Relaxed surfaces of GaRu2Be2 (I4/mmm)

Miller indices refer to the conventional cell with roughly a = 2.9 Å, c = 13.3 Å. A slab's termination, or an adsorbate's site, needn't be the most stable one. Unless it was free, the lattice is the bulk crystal's, which may come from another functional.

A (001) slab with CO added as an adsorbate (20 Be, 1 C, 10 Ga, 1 O and 20 Ru atoms), relaxed in RPBE with the first 25 atoms held:
52
Lattice="2.8858 5.7715 0 -5.7715 2.8858 0 0 0 27.5012" pbc="T T F"
Be -1.443 1.443 6.187
Be -4.329 4.329 6.187
Be -1.443 4.329 6.187
Be 1.443 4.329 6.187
Be -1.443 7.214 6.187
Ru 0 0 7.25
Ru -2.886 2.886 7.25
Ru 0 2.886 7.25
Ru -2.886 5.772 7.25
Ru 0 5.772 7.25
Ga -1.443 1.443 8.942
Ga -4.329 4.329 8.942
Ga -1.443 4.329 8.942
Ga 1.443 4.329 8.942
Ga -1.443 7.214 8.942
Ru 0 0 10.631
Ru -2.886 2.886 10.631
Ru 0 2.886 10.631
Ru -2.886 5.772 10.631
Ru 0 5.772 10.631
Be -1.443 1.443 11.956
Be -4.329 4.329 11.956
Be -1.443 4.329 11.956
Be 1.443 4.329 11.956
Be -1.443 7.214 11.956
Be -2.917 2.914 13.05
Be 0.028 2.917 13.05
Be -0.028 5.74 13.05
Be -2.886 5.771 13.059
Be -2.854 8.63 13.05
Ru -1.443 1.443 14.363
Ru -4.355 4.337 14.382
Ru -1.451 4.303 14.382
Ru 1.451 4.355 14.382
Ru -1.417 7.206 14.382
Ga -2.886 5.772 16.033
Ga -0.001 0.026 16.064
Ga -2.885 2.86 16.064
Ga -0.026 2.885 16.064
Ga 0.026 5.773 16.064
Ru -1.47 4.282 17.686
Ru -4.375 4.356 17.686
Ru 1.47 4.375 17.686
Ru -1.396 7.187 17.686
Ru -1.442 1.443 18.368
Be -2.886 5.772 18.744
Be -3.041 3.005 18.837
Be 0.12 3.041 18.837
Be -0.12 5.616 18.837
Be -2.73 8.537 18.837
C -1.44 1.443 20.192
O -1.438 1.443 21.371

A (001) slab with CO added as an adsorbate (20 Be, 1 C, 10 Ga, 1 O and 20 Ru atoms), relaxed in RPBE with the first 25 atoms held:
52
Lattice="2.8858 5.7715 0 -5.7715 2.8858 0 0 0 27.5012" pbc="T T F"
Be -1.443 1.443 6.187
Be -4.329 4.329 6.187
Be -1.443 4.329 6.187
Be 1.443 4.329 6.187
Be -1.443 7.214 6.187
Ru 0 0 7.25
Ru -2.886 2.886 7.25
Ru 0 2.886 7.25
Ru -2.886 5.772 7.25
Ru 0 5.772 7.25
Ga -1.443 1.443 8.942
Ga -4.329 4.329 8.942
Ga -1.443 4.329 8.942
Ga 1.443 4.329 8.942
Ga -1.443 7.214 8.942
Ru 0 0 10.631
Ru -2.886 2.886 10.631
Ru 0 2.886 10.631
Ru -2.886 5.772 10.631
Ru 0 5.772 10.631
Be -1.443 1.443 11.956
Be -4.329 4.329 11.956
Be -1.443 4.329 11.956
Be 1.443 4.329 11.956
Be -1.443 7.214 11.956
Be -0.039 2.89 13.046
Be -2.884 2.866 13.058
Be -2.845 5.771 13.051
Be -0.009 5.794 13.051
Be -2.883 8.653 13.05
Ru -1.437 1.437 14.378
Ru -1.436 4.33 14.394
Ru 1.434 4.314 14.358
Ru -4.326 4.35 14.355
Ru -1.458 7.216 14.392
Ga -0.008 0.015 16.024
Ga -2.887 2.906 16.012
Ga 0 5.752 16.047
Ga 0.047 2.872 16.077
Ga -2.943 5.78 16.082
Ru -1.474 7.289 17.632
Ru -1.435 1.395 17.665
Ru -1.452 4.313 17.665
Ru 1.417 4.28 17.962
Ru -4.31 4.396 17.968
Be -0.009 0.006 18.824
Be -2.85 2.794 18.761
Be -0.106 5.868 18.751
Be -2.627 5.811 18.879
Be -0.513 2.851 19.182
C 1.311 2.894 19.387
O 0.595 2.888 20.461

A (001) slab (20 Be, 10 Ga and 20 Ru atoms), relaxed in RPBE with the first 25 atoms held:
50
Lattice="2.8858 5.7715 0 -5.7715 2.8858 0 0 0 27.5012" pbc="T T F"
Be -1.443 1.443 6.187
Be -4.329 4.329 6.187
Be -1.443 4.329 6.187
Be 1.443 4.329 6.187
Be -1.443 7.214 6.187
Ru 0 0 7.25
Ru -2.886 2.886 7.25
Ru 0 2.886 7.25
Ru -2.886 5.772 7.25
Ru 0 5.772 7.25
Ga -1.443 1.443 8.942
Ga -4.329 4.329 8.942
Ga -1.443 4.329 8.942
Ga 1.443 4.329 8.942
Ga -1.443 7.214 8.942
Ru 0 0 10.631
Ru -2.886 2.886 10.631
Ru 0 2.886 10.631
Ru -2.886 5.772 10.631
Ru 0 5.772 10.631
Be -1.443 1.443 11.956
Be -4.329 4.329 11.956
Be -1.443 4.329 11.956
Be 1.443 4.329 11.956
Be -1.443 7.214 11.956
Be -0.002 0.002 13.046
Be -2.883 2.884 13.046
Be -0.001 2.884 13.046
Be -2.886 5.771 13.045
Be 0.002 5.774 13.046
Ru -1.443 1.443 14.372
Ru -4.327 4.328 14.37
Ru -1.442 4.33 14.37
Ru 1.442 4.327 14.37
Ru -1.445 7.215 14.37
Ga -5.771 2.885 16.06
Ga -2.887 2.886 16.059
Ga 0 2.887 16.06
Ga -2.886 5.772 16.058
Ga 0 5.771 16.059
Ru -1.442 1.443 17.75
Ru -4.326 4.329 17.755
Ru -1.443 4.332 17.756
Ru 1.443 4.326 17.755
Ru -1.446 7.215 17.755
Be -0.002 0.002 18.817
Be -2.884 2.883 18.817
Be -0.002 2.884 18.817
Be -2.886 5.772 18.825
Be 0.003 5.774 18.817
